Trigonal GeGa4STe6 from first principles

This crystal was modelled from GeBi4STe6 (P-3m1; itself a constructed crystal) by replacing Bi by In, then replacing In by Ga.

Method
Structure relaxed by r2SCAN+rVV10 in the program VASP. Also run on that structure: OFR2 (VASP) and LDA (GPAW). Relaxed separately: rev-vdW-DF2 (VASP).

Computing times, on virtual CPUs of a shared Intel Xeon server
Method | k-points | One run
r2SCAN+rVV10 (VASP) | 10×10×2 | not given
rev-vdW-DF2 (VASP) | 10×10×2 | not given
LDA (GPAW) | 10×10×2 | 3.9 min on 2 CPUs
OFR2 (VASP) | 10×10×2 | not given
HSE06 (VASP) | 5×5×1 | not given
One run is the wall time to compute the 12-atom cell from scratch, at fixed geometry with those k-points, plus any analysis of its bands, orbitals and charges, which differs between methods.

A machine-learned potential finds that this structure, once disturbed, distorts and gains at least 68 meV per atom. The formation energy's elemental references include the S8 molecule. OFR2 is an orbital-free form of r2SCAN, made for metals, which takes the density's Laplacian in place of the kinetic energy density. The density of states is a broadened average over interpolated bands, and can be 20% or more from the value at the Fermi level itself.

Structure
The crystal is trigonal (P-3m1). Its primitive cell in extended XYZ format, in Å:
12
Lattice="-1.9906 3.4478 0 -1.9906 -3.4478 0 0 0 22.8425" pbc="T T T"
S 0 0 11.421
Ge 0 0 0
Te 0 0 5.087
Te 0 0 17.755
Te -1.991 -1.149 14.429
Te -1.991 1.149 8.414
Te -1.991 -1.149 21.117
Te -1.991 1.149 1.726
Ga -1.991 -1.149 3.708
Ga -1.991 1.149 19.134
Ga -1.991 -1.149 9.807
Ga -1.991 1.149 13.036

Properties
Formation energy (eV/atom): r2SCAN+rVV10 gives −0.204, rev-vdW-DF2 gives −0.176
Volume per atom (Å³): r2SCAN+rVV10 gives 26.13, rev-vdW-DF2 gives 25.96
Density of states within 0.4 eV of E_F (states/eV per atom): r2SCAN+rVV10 gives 0.36, rev-vdW-DF2 gives 0.46, OFR2 gives 0.40, LDA gives 0.44

It has no band gap in r2SCAN+rVV10.